Relaxed structures: Ni(111) on SrSnO3(001) (orthorhombic perovskite structure)

The metal film is strained to fit the substrate, and the learned potential PET-MAD placed it. DFT then relaxed the substrate's upper half and the film's two nearest planes, with the rest of the film rigid.

The interface (112 Ni, 72 O, 24 Sn and 24 Sr atoms), relaxed in r2SCAN+rVV10:
232
Lattice="0 8.0662 0 -17.1396 0 0 0 0 29.2777" pbc="T T F"
O -12.556 0.073 5.5
O -6.843 0.073 5.5
O -1.13 0.073 5.5
O -12.555 3.951 5.5
O -6.842 3.951 5.5
O -1.129 3.951 5.5
O -14.554 6.045 6.09
O -8.841 6.045 6.09
O -3.128 6.045 6.09
Sr -11.437 6.045 6.175
Sr -5.724 6.045 6.175
Sr -0.01 6.045 6.175
Sr -17.112 2.012 6.402
Sr -11.399 2.012 6.402
Sr -5.686 2.012 6.402
Sn -14.158 4.079 6.592
Sn -8.444 4.079 6.592
Sn -2.731 4.079 6.592
Sn -14.158 8.012 6.593
Sn -8.445 8.012 6.593
Sn -2.732 8.012 6.593
O -14.539 2.013 6.692
O -8.826 2.013 6.692
O -3.112 2.013 6.692
O -15.941 4.247 7.628
O -10.228 4.247 7.628
O -4.515 4.247 7.628
O -15.942 7.845 7.628
O -10.229 7.845 7.628
O -4.516 7.845 7.628
O -13.149 4.28 8.316
O -7.436 4.28 8.316
O -1.723 4.28 8.316
O -13.149 7.815 8.317
O -7.436 7.815 8.317
O -1.723 7.815 8.317
O -11.534 2.014 8.949
O -5.821 2.014 8.949
O -0.108 2.014 8.949
Sn -17.121 0.004 9.339
Sn -11.408 0.004 9.339
Sn -5.695 0.004 9.339
Sn -17.121 4.025 9.338
Sn -11.408 4.025 9.338
Sn -5.695 4.025 9.338
Sr -14.151 2.015 9.396
Sr -8.438 2.015 9.396
Sr -2.725 2.015 9.396
Sr -14.459 6.046 9.419
Sr -8.746 6.046 9.419
Sr -3.033 6.046 9.419
O -17.012 6.048 9.71
O -11.299 6.048 9.71
O -5.586 6.048 9.71
O -15.523 0.286 10.606
O -9.81 0.286 10.606
O -4.097 0.286 10.606
O -15.523 3.747 10.606
O -9.81 3.747 10.606
O -4.097 3.747 10.606
O -12.621 0.224 10.999
O -6.905 0.249 11.006
O -1.164 0.189 11.041
O -12.627 3.803 10.991
O -6.907 3.77 11.006
O -1.169 3.829 11.035
O -14.248 6.045 11.941
O -8.451 6.033 11.949
O -2.835 6.036 11.941
Sn -14.248 0.002 12.208
Sr -16.993 2.021 12.184
Sr -11.309 2.023 12.173
Sr -5.575 2.012 12.244
Sn -14.245 4.016 12.22
Sn -8.545 3.998 12.203
Sn -2.817 4.01 12.224
Sn -8.543 8.065 12.193
Sn -2.821 8.058 12.215
Sr -11.51 6.043 12.28
Sr -5.77 6.029 12.308
Sr -0.07 6.043 12.304
O -14.299 2.012 12.479
O -8.705 1.999 12.45
O -2.774 2.002 12.499
O -4.401 4.153 13.512
O -4.398 7.905 13.51
O -15.777 4.245 13.604
O -10.088 4.327 13.569
O -10.08 7.778 13.569
O -15.773 7.873 13.605
O -7.291 4.025 13.825
O -12.879 4.236 13.767
O -12.918 7.877 13.79
O -7.295 7.971 13.819
O -1.538 4.314 13.887
O -1.571 7.759 13.896
O -17.034 2.028 14.62
O -11.219 2.027 14.614
O -5.547 1.976 14.733
Sr -8.607 5.979 14.828
Sr -14.317 1.894 14.903
Sr -8.56 1.925 14.87
Sr -2.937 1.934 14.93
Sr -14.286 5.986 14.866
Sr -3.102 5.989 14.871
O -5.742 6.014 14.952
Sn -0.034 0.044 15.214
Sn -11.398 0.065 15.17
Sn -11.399 3.995 15.205
Sn -5.764 3.967 15.207
Sn -0.012 4.004 15.241
Sn -5.76 8.044 15.187
O -16.697 6.095 15.535
O -11.364 6.105 15.528
O -3.865 3.836 16.303
O -3.881 7.91 16.314
O -13.951 3.828 16.4
O -8.946 3.849 16.373
O -13.964 7.884 16.422
O -8.93 7.877 16.381
Ni -12.588 0.502 17.559
Ni -10.202 0.509 17.599
Ni -7.631 0.504 17.578
Ni -7.646 4.535 17.595
Ni -16.345 6.465 17.558
Ni -11.395 6.473 17.611
Ni -15.139 0.486 17.712
Ni -5.247 0.509 17.691
Ni -2.757 0.495 17.735
Ni -0.385 0.463 17.654
Ni -11.395 2.493 17.733
Ni -6.456 2.503 17.737
Ni -15.101 4.506 17.737
Ni -12.625 4.5 17.663
Ni -10.167 4.514 17.69
Ni -5.243 4.537 17.718
Ni -2.764 4.533 17.721
Ni -0.395 4.459 17.716
Ni -16.324 2.478 17.776
Ni -13.864 2.503 17.812
Ni -8.916 2.526 17.798
Ni -4.001 2.526 17.802
Ni -1.559 2.478 17.816
Ni -6.455 6.527 17.766
Ni -1.564 6.515 17.82
Ni -13.863 6.553 17.805
Ni -8.917 6.569 17.798
Ni -4.001 6.562 17.802
Ni -16.285 1.081 19.738
Ni -13.831 1.055 19.726
Ni -11.39 1.065 19.675
Ni -8.933 1.054 19.694
Ni -6.487 1.072 19.691
Ni -4.038 1.077 19.745
Ni -1.588 1.079 19.743
Ni -16.284 5.107 19.725
Ni -13.832 5.101 19.742
Ni -11.39 5.091 19.691
Ni -8.931 5.095 19.713
Ni -6.487 5.103 19.706
Ni -4.037 5.111 19.747
Ni -1.589 5.113 19.746
Ni -15.065 3.089 19.805
Ni -12.603 3.081 19.797
Ni -10.165 3.08 19.794
Ni -7.704 3.088 19.791
Ni -5.269 3.092 19.8
Ni -2.807 3.099 19.81
Ni -0.362 3.097 19.816
Ni -15.084 7.119 19.765
Ni -12.595 7.119 19.754
Ni -10.176 7.119 19.755
Ni -7.703 7.124 19.794
Ni -5.267 7.128 19.8
Ni -2.802 7.131 19.814
Ni -0.35 7.13 19.76
Ni -15.058 1.695 21.79
Ni -12.609 1.695 21.79
Ni -10.161 1.695 21.79
Ni -7.713 1.695 21.79
Ni -5.264 1.695 21.79
Ni -2.816 1.695 21.79
Ni -0.367 1.695 21.79
Ni -16.282 3.712 21.79
Ni -13.834 3.712 21.79
Ni -11.385 3.712 21.79
Ni -8.937 3.712 21.79
Ni -6.488 3.712 21.79
Ni -4.04 3.712 21.79
Ni -1.591 3.712 21.79
Ni -15.058 5.728 21.79
Ni -12.609 5.728 21.79
Ni -10.161 5.728 21.79
Ni -7.713 5.728 21.79
Ni -5.264 5.728 21.79
Ni -2.816 5.728 21.79
Ni -0.367 5.728 21.79
Ni -16.282 7.745 21.79
Ni -13.834 7.745 21.79
Ni -11.385 7.745 21.79
Ni -8.937 7.745 21.79
Ni -6.488 7.745 21.79
Ni -4.04 7.745 21.79
Ni -1.591 7.745 21.79
Ni -15.058 0.351 23.792
Ni -12.609 0.351 23.792
Ni -10.161 0.351 23.792
Ni -7.713 0.351 23.792
Ni -5.264 0.351 23.792
Ni -2.816 0.351 23.792
Ni -0.367 0.351 23.792
Ni -16.282 2.368 23.792
Ni -13.834 2.368 23.792
Ni -11.385 2.368 23.792
Ni -8.937 2.368 23.792
Ni -6.488 2.368 23.792
Ni -4.04 2.368 23.792
Ni -1.591 2.368 23.792
Ni -15.058 4.384 23.792
Ni -12.609 4.384 23.792
Ni -10.161 4.384 23.792
Ni -7.713 4.384 23.792
Ni -5.264 4.384 23.792
Ni -2.816 4.384 23.792
Ni -0.367 4.384 23.792
Ni -16.282 6.401 23.792
Ni -13.834 6.401 23.792
Ni -11.385 6.401 23.792
Ni -8.937 6.401 23.792
Ni -6.488 6.401 23.792
Ni -4.04 6.401 23.792
Ni -1.591 6.401 23.792

The substrate's slab alone (72 O, 24 Sn and 24 Sr atoms), relaxed in r2SCAN+rVV10:
120
Lattice="0 8.0662 0 -17.1396 0 0 0 0 29.2777" pbc="T T F"
O -12.556 0.073 5.5
O -6.843 0.073 5.5
O -1.13 0.073 5.5
O -12.555 3.951 5.5
O -6.842 3.951 5.5
O -1.129 3.951 5.5
O -14.554 6.045 6.09
O -8.841 6.045 6.09
O -3.128 6.045 6.09
Sr -11.437 6.045 6.175
Sr -5.724 6.045 6.175
Sr -0.01 6.045 6.175
Sr -17.112 2.012 6.402
Sr -11.399 2.012 6.402
Sr -5.686 2.012 6.402
Sn -14.158 4.079 6.592
Sn -8.444 4.079 6.592
Sn -2.731 4.079 6.592
Sn -14.158 8.012 6.593
Sn -8.445 8.012 6.593
Sn -2.732 8.012 6.593
O -14.539 2.013 6.692
O -8.826 2.013 6.692
O -3.112 2.013 6.692
O -15.941 4.247 7.628
O -10.228 4.247 7.628
O -4.515 4.247 7.628
O -15.942 7.845 7.628
O -10.229 7.845 7.628
O -4.516 7.845 7.628
O -13.149 4.28 8.316
O -7.436 4.28 8.316
O -1.723 4.28 8.316
O -13.149 7.815 8.317
O -7.436 7.815 8.317
O -1.723 7.815 8.317
O -11.534 2.014 8.949
O -5.821 2.014 8.949
O -0.108 2.014 8.949
Sn -17.121 0.004 9.339
Sn -11.408 0.004 9.339
Sn -5.695 0.004 9.339
Sn -17.121 4.025 9.338
Sn -11.408 4.025 9.338
Sn -5.695 4.025 9.338
Sr -14.151 2.015 9.396
Sr -8.438 2.015 9.396
Sr -2.725 2.015 9.396
Sr -14.459 6.046 9.419
Sr -8.746 6.046 9.419
Sr -3.033 6.046 9.419
O -17.012 6.048 9.71
O -11.299 6.048 9.71
O -5.586 6.048 9.71
O -15.523 0.286 10.606
O -9.81 0.286 10.606
O -4.097 0.286 10.606
O -15.523 3.747 10.606
O -9.81 3.747 10.606
O -4.097 3.747 10.606
O -6.912 0.215 11.02
O -12.659 0.277 10.968
O -12.658 3.752 10.967
O -6.913 3.814 11.019
O -1.182 0.263 11.066
O -1.183 3.767 11.066
O -14.415 6.049 11.867
O -8.512 6.048 11.897
O -2.665 6.049 11.877
Sr -0.044 6.053 12.142
Sn -8.568 0.004 12.25
Sr -16.916 2.014 12.15
Sr -11.277 2.014 12.245
Sr -5.651 2.015 12.208
Sn -14.229 4.032 12.222
Sn -8.568 4.026 12.25
Sn -2.848 4.032 12.248
Sr -5.936 6.048 12.205
Sn -14.23 8.065 12.225
Sn -2.846 8.065 12.25
Sr -11.504 6.048 12.388
O -8.5 2.015 12.534
O -14.38 2.015 12.598
O -2.883 2.015 12.699
O -4.538 4.298 13.322
O -4.533 7.796 13.326
O -15.954 4.177 13.44
O -10.197 4.165 13.418
O -10.197 7.931 13.419
O -15.953 7.922 13.456
O -12.999 4.308 13.756
O -12.997 7.787 13.758
O -7.344 4.294 13.929
O -7.344 7.802 13.929
O -1.711 4.335 14.027
O -1.696 7.767 14.029
O -11.468 2.015 14.724
O -5.994 2.015 14.844
Sn -5.649 4.056 15.001
Sn 0 4.106 15.006
Sn -17.131 7.987 15.033
Sn -5.65 8.041 15.002
Sr -8.67 2.015 15.08
O -11.362 6.045 15.131
Sn -11.372 0.016 15.23
Sr -13.947 2.012 15.163
Sn -11.372 4.013 15.229
Sr -2.922 2.015 15.266
O -0.058 2.04 15.312
Sr -8.75 6.047 15.268
Sr -13.915 6.047 15.439
Sr -3.178 6.051 15.383
O -5.841 6.048 15.463
O -16.871 6.021 15.706
O -4.069 0.123 16.141
O -4.066 3.905 16.137
O -9.627 0.093 16.173
O -9.628 3.933 16.169
O -13.073 0.089 16.317
O -13.071 3.934 16.318

The substrate's slab alone (72 O, 24 Sn and 24 Sr atoms), relaxed in r2SCAN+rVV10:
120
Lattice="0 8.0662 0 -17.1396 0 0 0 0 29.2777" pbc="T T F"
O -12.556 0.073 5.5
O -6.843 0.073 5.5
O -1.13 0.073 5.5
O -12.555 3.951 5.5
O -6.842 3.951 5.5
O -1.129 3.951 5.5
O -14.554 6.045 6.09
O -8.841 6.045 6.09
O -3.128 6.045 6.09
Sr -11.437 6.045 6.175
Sr -5.724 6.045 6.175
Sr -0.01 6.045 6.175
Sr -17.112 2.012 6.402
Sr -11.399 2.012 6.402
Sr -5.686 2.012 6.402
Sn -14.158 4.079 6.592
Sn -8.444 4.079 6.592
Sn -2.731 4.079 6.592
Sn -14.158 8.012 6.593
Sn -8.445 8.012 6.593
Sn -2.732 8.012 6.593
O -14.539 2.013 6.692
O -8.826 2.013 6.692
O -3.112 2.013 6.692
O -15.941 4.247 7.628
O -10.228 4.247 7.628
O -4.515 4.247 7.628
O -15.942 7.845 7.628
O -10.229 7.845 7.628
O -4.516 7.845 7.628
O -13.149 4.28 8.316
O -7.436 4.28 8.316
O -1.723 4.28 8.316
O -13.149 7.815 8.317
O -7.436 7.815 8.317
O -1.723 7.815 8.317
O -11.534 2.014 8.949
O -5.821 2.014 8.949
O -0.108 2.014 8.949
Sn -17.121 0.004 9.339
Sn -11.408 0.004 9.339
Sn -5.695 0.004 9.339
Sn -17.121 4.025 9.338
Sn -11.408 4.025 9.338
Sn -5.695 4.025 9.338
Sr -14.151 2.015 9.396
Sr -8.438 2.015 9.396
Sr -2.725 2.015 9.396
Sr -14.459 6.046 9.419
Sr -8.746 6.046 9.419
Sr -3.033 6.046 9.419
O -17.012 6.048 9.71
O -11.299 6.048 9.71
O -5.586 6.048 9.71
O -15.523 0.286 10.606
O -9.81 0.286 10.606
O -4.097 0.286 10.606
O -15.523 3.747 10.606
O -9.81 3.747 10.606
O -4.097 3.747 10.606
O -12.648 0.27 11.027
O -6.935 0.27 11.027
O -1.222 0.27 11.027
O -12.648 3.758 11.027
O -6.935 3.758 11.027
O -1.222 3.758 11.027
O -14.165 6.048 11.883
O -8.451 6.048 11.883
O -2.738 6.048 11.883
Sr -17.004 2.015 12.21
Sr -11.291 2.015 12.21
Sr -5.578 2.015 12.21
Sr -11.606 6.048 12.175
Sr -5.893 6.048 12.175
Sr -0.18 6.048 12.175
Sn -14.268 0.002 12.265
Sn -8.555 0.002 12.265
Sn -2.842 0.002 12.265
Sn -14.268 4.027 12.265
Sn -8.555 4.027 12.265
Sn -2.842 4.027 12.265
O -14.396 2.015 12.651
O -8.683 2.015 12.651
O -2.97 2.015 12.651
O -16.01 4.28 13.284
O -10.297 4.28 13.284
O -4.584 4.28 13.284
O -16.011 7.816 13.284
O -10.297 7.816 13.284
O -4.584 7.816 13.284
O -13.095 4.252 13.982
O -7.382 4.252 13.982
O -1.668 4.252 13.982
O -13.095 7.844 13.983
O -7.382 7.844 13.983
O -1.669 7.844 13.983
O -11.688 2.015 14.905
O -5.974 2.015 14.905
O -0.261 2.015 14.905
Sn -17.02 4.082 15.008
Sn -11.307 4.082 15.008
Sn -5.594 4.082 15.008
Sn -17.02 8.014 15.008
Sn -11.307 8.014 15.008
Sn -5.594 8.014 15.008
Sr -14.26 2.015 15.199
Sr -8.546 2.015 15.199
Sr -2.833 2.015 15.199
Sr -14.298 6.048 15.44
Sr -8.585 6.048 15.44
Sr -2.872 6.048 15.44
O -11.7 6.048 15.517
O -5.987 6.048 15.517
O -0.273 6.048 15.517
O -15.42 0.078 16.102
O -9.706 0.078 16.102
O -3.993 0.078 16.102
O -15.419 3.952 16.102
O -9.706 3.952 16.102
O -3.993 3.952 16.102

The strained film alone (112 Ni atoms), relaxed in r2SCAN+rVV10:
112
Lattice="0 8.0662 0 -17.1396 0 0 0 0 29.2777" pbc="T T F"
Ni -15.596 0.964 18.188
Ni -13.148 0.964 18.188
Ni -10.699 0.964 18.188
Ni -8.251 0.964 18.188
Ni -5.802 0.964 18.188
Ni -3.354 0.964 18.188
Ni -0.905 0.964 18.188
Ni -16.821 2.98 18.188
Ni -14.372 2.98 18.188
Ni -11.924 2.98 18.188
Ni -9.475 2.98 18.188
Ni -7.027 2.98 18.188
Ni -4.578 2.98 18.188
Ni -2.13 2.98 18.188
Ni -15.596 4.997 18.188
Ni -13.148 4.997 18.188
Ni -10.699 4.997 18.188
Ni -8.251 4.997 18.188
Ni -5.802 4.997 18.188
Ni -3.354 4.997 18.188
Ni -0.905 4.997 18.188
Ni -16.821 7.014 18.188
Ni -14.372 7.014 18.188
Ni -11.924 7.014 18.188
Ni -9.475 7.014 18.188
Ni -7.027 7.014 18.188
Ni -4.578 7.014 18.188
Ni -2.13 7.014 18.188
Ni -16.82 1.605 20.203
Ni -14.372 1.605 20.203
Ni -11.923 1.605 20.203
Ni -9.475 1.605 20.203
Ni -7.026 1.605 20.203
Ni -4.578 1.605 20.203
Ni -2.129 1.605 20.203
Ni -15.596 3.621 20.203
Ni -13.148 3.621 20.203
Ni -10.699 3.621 20.203
Ni -8.251 3.621 20.203
Ni -5.802 3.621 20.203
Ni -3.354 3.621 20.203
Ni -0.905 3.621 20.203
Ni -16.82 5.638 20.203
Ni -14.372 5.638 20.203
Ni -11.923 5.638 20.203
Ni -9.475 5.638 20.203
Ni -7.026 5.638 20.203
Ni -4.578 5.638 20.203
Ni -2.129 5.638 20.203
Ni -15.596 7.654 20.203
Ni -13.148 7.654 20.203
Ni -10.699 7.654 20.203
Ni -8.251 7.654 20.203
Ni -5.802 7.654 20.203
Ni -3.354 7.654 20.203
Ni -0.905 7.654 20.203
Ni -16.821 0.228 22.23
Ni -14.373 0.228 22.23
Ni -11.924 0.228 22.23
Ni -9.476 0.228 22.23
Ni -7.027 0.228 22.23
Ni -4.579 0.228 22.23
Ni -2.13 0.228 22.23
Ni -15.597 2.245 22.23
Ni -13.149 2.245 22.23
Ni -10.7 2.245 22.23
Ni -8.252 2.245 22.23
Ni -5.803 2.245 22.23
Ni -3.354 2.245 22.23
Ni -0.906 2.245 22.23
Ni -16.821 4.262 22.23
Ni -14.373 4.262 22.23
Ni -11.924 4.262 22.23
Ni -9.476 4.262 22.23
Ni -7.027 4.262 22.23
Ni -4.579 4.262 22.23
Ni -2.13 4.262 22.23
Ni -15.597 6.278 22.23
Ni -13.149 6.278 22.23
Ni -10.7 6.278 22.23
Ni -8.252 6.278 22.23
Ni -5.803 6.278 22.23
Ni -3.354 6.278 22.23
Ni -0.906 6.278 22.23
Ni -15.597 0.901 24.231
Ni -13.149 0.901 24.231
Ni -10.7 0.901 24.231
Ni -8.252 0.901 24.231
Ni -5.803 0.901 24.231
Ni -3.354 0.901 24.231
Ni -0.906 0.901 24.231
Ni -16.821 2.917 24.231
Ni -14.373 2.917 24.231
Ni -11.924 2.917 24.231
Ni -9.476 2.917 24.231
Ni -7.027 2.917 24.231
Ni -4.579 2.917 24.231
Ni -2.13 2.917 24.231
Ni -15.597 4.934 24.231
Ni -13.149 4.934 24.231
Ni -10.7 4.934 24.231
Ni -8.252 4.934 24.231
Ni -5.803 4.934 24.231
Ni -3.354 4.934 24.231
Ni -0.906 4.934 24.231
Ni -16.821 6.95 24.231
Ni -14.373 6.95 24.231
Ni -11.924 6.95 24.231
Ni -9.476 6.95 24.231
Ni -7.027 6.95 24.231
Ni -4.579 6.95 24.231
Ni -2.13 6.95 24.231
